Relaxed surfaces of YZr3N4 (R-3m)

Miller indices refer to the conventional cell with roughly a = 3.3 Å, c = 32.2 Å. A slab's termination, or an adsorbate's site, needn't be the most stable one. Unless it was free, the lattice is the bulk crystal's, which may come from another functional.

A (01-18) slab (16 N, 4 Y and 12 Zr atoms), relaxed in r2SCAN:
32
Lattice="3.2855 0 0 0 13.1751 0 0 0 22.432" pbc="T T F"
N 0 3.189 7.663
Y 1.643 4.999 7.666
N 0 6.788 7.743
N 0 13.169 7.742
Zr 1.643 1.606 7.839
N 0 9.951 7.767
Zr 1.643 8.346 7.893
Zr 1.643 11.565 7.926
N 1.643 1.607 9.936
N 1.643 5.09 9.956
N 1.643 8.297 9.963
N 1.643 11.557 10.03
Y 0 3.368 10.073
Zr 0 6.652 10.115
Zr 0 13.17 10.107
Zr 0 9.938 10.151
Zr 1.643 5.053 12.325
Zr 1.643 8.285 12.281
Zr 1.643 11.57 12.317
Y 1.643 1.679 12.359
N 0 6.666 12.402
N 0 3.44 12.496
N 0 9.925 12.469
N 0 13.132 12.477
Zr 0 6.658 14.506
Zr 0 9.876 14.539
Zr 0 3.441 14.593
N 1.643 5.054 14.69
N 1.643 8.272 14.665
N 1.643 11.435 14.689
Y 0 0.049 14.766
N 1.643 1.858 14.769

A (01-18) slab with F added as an adsorbate (1 F, 32 N, 8 Y and 24 Zr atoms), relaxed in r2SCAN with the first 32 atoms held:
65
Lattice="6.5711 0 0 0 13.1751 0 0 0 22.432" pbc="T T F"
N 0 3.189 6.413
N 3.286 3.189 6.413
Y 1.643 4.999 6.416
Y 4.928 4.999 6.416
N 0 6.788 6.493
N 3.286 6.788 6.493
N 0 9.951 6.517
N 3.286 9.951 6.517
N 0 13.169 6.492
N 3.286 13.169 6.492
Zr 1.643 1.606 6.589
Zr 4.928 1.606 6.589
Zr 1.643 8.346 6.643
Zr 4.928 8.346 6.643
Zr 1.643 11.565 6.676
Zr 4.928 11.565 6.676
N 1.643 1.607 8.686
N 4.928 1.607 8.686
N 1.643 5.09 8.706
N 4.928 5.09 8.706
N 1.643 8.297 8.713
N 4.928 8.297 8.713
Y 0 3.368 8.823
Y 3.286 3.368 8.823
N 1.643 11.557 8.78
N 4.928 11.557 8.78
Zr 0 6.652 8.865
Zr 3.286 6.652 8.865
Zr 0 9.938 8.901
Zr 3.286 9.938 8.901
Zr 0 13.17 8.857
Zr 3.286 13.17 8.857
Zr 1.643 8.297 11.027
Zr 4.928 8.293 11.023
Y 1.643 1.663 11.126
Y 4.928 1.656 11.146
Zr 1.643 5.059 11.065
Zr 4.928 5.056 11.064
Zr 1.643 11.583 11.092
Zr 4.928 11.596 11.097
N 3.29 3.452 11.243
N 6.566 3.452 11.243
N 0.002 6.668 11.151
N 3.283 6.668 11.151
N 3.293 9.926 11.216
N 6.563 9.926 11.216
N 3.288 13.126 11.257
N 6.569 13.126 11.257
Zr 0.009 3.454 13.34
Zr 3.277 3.454 13.34
Zr 3.288 6.66 13.251
Zr 6.568 6.66 13.251
Zr 0.003 9.875 13.284
Zr 3.283 9.875 13.284
N 1.643 11.357 13.309
N 1.643 1.96 13.42
N 1.643 5.065 13.426
N 4.928 5.068 13.424
N 1.643 8.277 13.402
N 4.928 8.273 13.395
N 4.928 11.443 13.467
N 4.928 1.856 13.553
Y 0.059 0.061 13.706
Y 3.227 0.061 13.706
F 1.643 13.166 15.335

A (01-18) slab with F added as an adsorbate (1 F, 32 N, 8 Y and 24 Zr atoms), relaxed in r2SCAN with the first 32 atoms held:
65
Lattice="6.5711 0 0 0 13.1751 0 0 0 22.432" pbc="T T F"
N 0 3.189 6.413
N 3.286 3.189 6.413
Y 1.643 4.999 6.416
Y 4.928 4.999 6.416
N 0 6.788 6.493
N 3.286 6.788 6.493
N 0 9.951 6.517
N 3.286 9.951 6.517
N 0 13.169 6.492
N 3.286 13.169 6.492
Zr 1.643 1.606 6.589
Zr 4.928 1.606 6.589
Zr 1.643 8.346 6.643
Zr 4.928 8.346 6.643
Zr 1.643 11.565 6.676
Zr 4.928 11.565 6.676
N 1.643 1.607 8.686
N 4.928 1.607 8.686
N 1.643 5.09 8.706
N 4.928 5.09 8.706
N 1.643 8.297 8.713
N 4.928 8.297 8.713
Y 0 3.368 8.823
Y 3.286 3.368 8.823
N 1.643 11.557 8.78
N 4.928 11.557 8.78
Zr 0 6.652 8.865
Zr 3.286 6.652 8.865
Zr 0 9.938 8.901
Zr 3.286 9.938 8.901
Zr 0 13.17 8.857
Zr 3.286 13.17 8.857
Zr 1.623 8.317 11.04
Zr 4.948 8.317 11.04
Y 1.643 1.673 11.108
Y 4.928 1.673 11.108
Zr 1.646 5.057 11.072
Zr 4.925 5.057 11.072
Zr 1.624 11.549 11.092
Zr 4.947 11.549 11.092
N 3.286 3.446 11.249
N 0 6.671 11.164
N 3.286 6.679 11.165
N 3.286 9.923 11.23
N 0 13.129 11.231
N 3.286 13.124 11.224
N 0 3.447 11.251
N 0 9.917 11.252
Zr 0 3.442 13.344
Zr 3.286 3.441 13.345
Zr 0 6.655 13.265
Zr 3.286 6.652 13.259
Zr 3.286 9.883 13.3
N 1.642 5.056 13.435
N 4.929 5.056 13.435
N 1.653 8.272 13.365
N 4.918 8.272 13.365
N 1.658 11.45 13.398
N 4.913 11.45 13.398
Y 0 0.053 13.531
Y 3.286 0.051 13.516
N 1.642 1.856 13.514
N 4.929 1.856 13.514
Zr 0 9.878 13.561
F 0 9.881 15.538
